Relaxed structures from a DFT study of these cases:
- pseudomorphic Ni on W(110)
- Ni (Fm-3m)

They can include metastable forms and reference structures, such as a clean host or a free molecule. Learned potentials proposed many of the starting structures, and made any amorphous part.

Whole layers (NiW8), relaxed in PBEsol with the first 2 atoms held:
9
Lattice="2.7319 0 0 1.8212 2.5756 0 0 0 37.5154" pbc="T T F"
W 0 0 1.996
W 0.911 1.288 4.226
W 0 0 6.459
W 3.642 1.289 8.686
W 2.731 0.002 10.924
W 3.641 1.29 13.151
W 2.728 0.004 15.378
W 3.634 1.295 17.613
Ni 2.001 2.45 19.444

Whole layers (NiW8), relaxed in rev-vdW-DF2 with the first 2 atoms held:
9
Lattice="2.747 0 0 1.8314 2.5899 0 0 0 37.7237" pbc="T T F"
W 0 0 2.007
W 0.916 1.295 4.249
W 1.831 2.589 6.495
W 0.916 1.294 8.735
W 1.831 2.589 10.985
W 3.661 1.294 13.224
W 2.743 0.001 15.464
W 3.654 1.299 17.709
Ni 2.041 2.439 19.563

Whole layers (NiW8), relaxed in RPBE with the first 2 atoms held:
9
Lattice="2.7691 0 0 1.8461 2.6108 0 0 0 38.0271" pbc="T T F"
W 0 0 2.023
W 0.923 1.305 4.284
W 1.846 2.61 6.548
W 0.923 1.304 8.806
W 4.614 2.609 11.074
W 3.69 1.304 13.331
W 2.765 0 15.588
W 3.684 1.308 17.851
Ni 2.029 2.478 19.731

Whole layers (NiW8), relaxed in r2SCAN+rVV10 with the first 2 atoms held:
9
Lattice="2.738 0 0 1.8254 2.5814 0 0 0 37.6" pbc="T T F"
W 0 0 2
W 0.913 1.291 4.236
W 0.001 0.001 6.476
W 3.653 1.294 8.709
W 2.741 0.004 10.951
W 3.654 1.296 13.183
W 2.742 0.006 15.416
W 3.655 1.297 17.656
Ni 0.011 0.002 19.486

Whole layers (Ni2W8, net moment 1.3 μB), relaxed in r2SCAN+rVV10 with the first 2 atoms held:
10
Lattice="2.738 0 0 1.8254 2.5814 0 0 0 37.6" pbc="T T F"
W 0 0 2
W 0.913 1.291 4.236
W 0 0 6.476
W 0.913 1.291 8.709
W 1.827 2.581 10.95
W 0.915 1.29 13.183
W 1.829 2.58 15.423
W 0.915 1.29 17.653
Ni 2.639 0.071 19.557
Ni 1.069 1.181 21.279

Whole layers (Ni2W8, net moment 1.3 μB), relaxed in r2SCAN+rVV10 with the first 2 atoms held:
10
Lattice="2.738 0 0 1.8254 2.5814 0 0 0 37.6" pbc="T T F"
W 0 0 2
W 0.913 1.291 4.236
W 2.738 0 6.476
W 3.65 1.291 8.709
W 2.737 0 10.95
W 3.649 1.291 13.183
W 2.735 0.001 15.423
W 3.649 1.291 17.653
Ni 1.925 2.51 19.557
Ni 3.494 1.4 21.279

Whole layers (Ni2W8, net moment 0.7 μB), relaxed in PBEsol with the first 2 atoms held:
10
Lattice="2.7319 0 0 1.8212 2.5756 0 0 0 37.5154" pbc="T T F"
W 0 0 1.995
W 0.911 1.288 4.226
W 1.821 2.574 6.459
W 0.911 1.285 8.687
W 1.822 2.571 10.923
W 0.912 1.282 13.152
W 1.825 2.567 15.386
W 0.914 1.28 17.608
Ni 2.556 0.118 19.5
Ni 1.06 1.176 21.195

Whole layers (Ni2W8, net moment 0.7 μB), relaxed in rev-vdW-DF2 with the first 2 atoms held:
10
Lattice="2.747 0 0 1.8314 2.5899 0 0 0 37.7237" pbc="T T F"
W 0 0 2.007
W 0.916 1.295 4.249
W 1.832 2.59 6.495
W 0.917 1.294 8.735
W 1.834 2.587 10.982
W 0.92 1.291 13.223
W 1.839 2.583 15.469
W 0.923 1.289 17.702
Ni 2.566 0.127 19.611
Ni 1.081 1.177 21.34

Whole layers (Ni2W8, net moment 0.8 μB), relaxed in RPBE with the first 2 atoms held:
10
Lattice="2.7691 0 0 1.8461 2.6108 0 0 0 38.0271" pbc="T T F"
W 0 0 2.023
W 0.923 1.305 4.284
W 0 0 6.548
W 3.692 1.306 8.806
W 0.001 0 11.072
W 0.924 1.305 13.329
W 1.85 2.61 15.594
W 0.925 1.305 17.845
Ni 2.599 0.121 19.787
Ni 1.109 1.175 21.57

Whole layers (Ni3W8, net moment 2.1 μB), relaxed in r2SCAN+rVV10 with the first 2 atoms held:
11
Lattice="2.738 0 0 1.8254 2.5814 0 0 0 37.6" pbc="T T F"
W 0 0 2
W 0.913 1.291 4.236
W 2.738 0 6.476
W 0.913 1.291 8.709
W 1.826 2.581 10.95
W 0.915 1.289 13.183
W 1.83 2.579 15.421
W 0.916 1.288 17.645
Ni 2.604 0.095 19.538
Ni 1.114 1.148 21.327
Ni 2.296 2.248 22.995

Whole layers (Ni3W8, net moment 1.9 μB), relaxed in r2SCAN+rVV10 with the first 2 atoms held:
11
Lattice="2.738 0 0 1.8254 2.5814 0 0 0 37.6" pbc="T T F"
W 0 0 2
W 0.913 1.291 4.236
W 4.563 2.581 6.476
W 0.912 1.29 8.709
W 1.825 2.58 10.95
W 0.913 1.289 13.183
W 1.827 2.579 15.42
W 0.913 1.289 17.643
Ni 2.59 0.103 19.534
Ni 1.145 1.124 21.321
Ni 2.609 0.089 22.949

Whole layers (Ni3W8, net moment 1.5 μB), relaxed in PBEsol with the first 2 atoms held:
11
Lattice="2.7319 0 0 1.8212 2.5756 0 0 0 37.5154" pbc="T T F"
W 0 0 1.995
W 0.911 1.288 4.226
W 2.73 0.001 6.459
W 3.639 1.29 8.685
W 2.727 0.002 10.921
W 3.638 1.29 13.148
W 2.729 0.001 15.379
W 3.639 1.288 17.598
Ni 2.506 0.157 19.489
Ni 1.103 1.15 21.255
Ni 2.563 0.118 22.877

Whole layers (Ni3W8, net moment 1.4 μB), relaxed in rev-vdW-DF2 with the first 2 atoms held:
11
Lattice="2.747 0 0 1.8314 2.5899 0 0 0 37.7237" pbc="T T F"
W 0 0 2.007
W 0.916 1.295 4.249
W 2.746 0.001 6.495
W 3.66 1.296 8.736
W 2.744 0.002 10.984
W 3.659 1.297 13.224
W 2.746 0 15.468
W 3.661 1.295 17.7
Ni 2.512 0.165 19.608
Ni 1.107 1.159 21.401
Ni 2.566 0.128 23.053

Whole layers (Ni3W8, net moment 1.6 μB), relaxed in RPBE with the first 2 atoms held:
11
Lattice="2.7691 0 0 1.8461 2.6108 0 0 0 38.0271" pbc="T T F"
W 0 0 2.023
W 0.923 1.305 4.284
W 2.768 0 6.549
W 3.69 1.305 8.806
W 2.768 0.001 11.073
W 3.691 1.306 13.33
W 1.847 2.609 15.593
W 0.925 1.304 17.841
Ni 2.556 0.15 19.78
Ni 1.134 1.156 21.642
Ni 2.603 0.117 23.34

Whole layers (NiW8), relaxed in r2SCAN+rVV10 with the first 2 atoms held:
9
Lattice="2.738 0 0 1.8254 2.5814 0 0 0 37.6" pbc="T T F"
W 0 0 2
W 0.913 1.291 4.236
W 0 0 6.474
W 3.65 1.291 8.709
W 1.825 2.581 10.947
W 0.913 1.29 13.183
W 2.732 0.004 15.395
Ni 3.499 1.397 17.36
W 2.079 2.402 19.298

Whole layers (NiW8), relaxed in PBEsol with the first 2 atoms held:
9
Lattice="2.7319 0 0 1.8212 2.5756 0 0 0 37.5154" pbc="T T F"
W 0 0 1.996
W 0.911 1.288 4.226
W 0 0 6.457
W 0.911 1.288 8.686
W 1.822 2.575 10.92
W 0.913 1.287 13.151
W 2.73 0.002 15.36
Ni 3.464 1.415 17.323
W 2.07 2.401 19.266

Whole layers (NiW8), relaxed in rev-vdW-DF2 with the first 2 atoms held:
9
Lattice="2.747 0 0 1.8314 2.5899 0 0 0 37.7237" pbc="T T F"
W 0 0 2.007
W 0.916 1.295 4.249
W 1.831 2.59 6.494
W 0.915 1.294 8.736
W 1.831 2.588 10.982
W 0.917 1.292 13.226
W 2.744 0.001 15.447
Ni 3.482 1.421 17.428
W 2.092 2.404 19.39

Whole layers (NiW8), relaxed in RPBE with the first 2 atoms held:
9
Lattice="2.7691 0 0 1.8461 2.6108 0 0 0 38.0271" pbc="T T F"
W 0 0 2.023
W 0.923 1.305 4.284
W 0 0 6.547
W 0.924 1.305 8.806
W 1.848 2.61 11.069
W 0.926 1.304 13.33
W 2.768 0.002 15.567
Ni 3.514 1.433 17.587
W 2.109 2.426 19.578
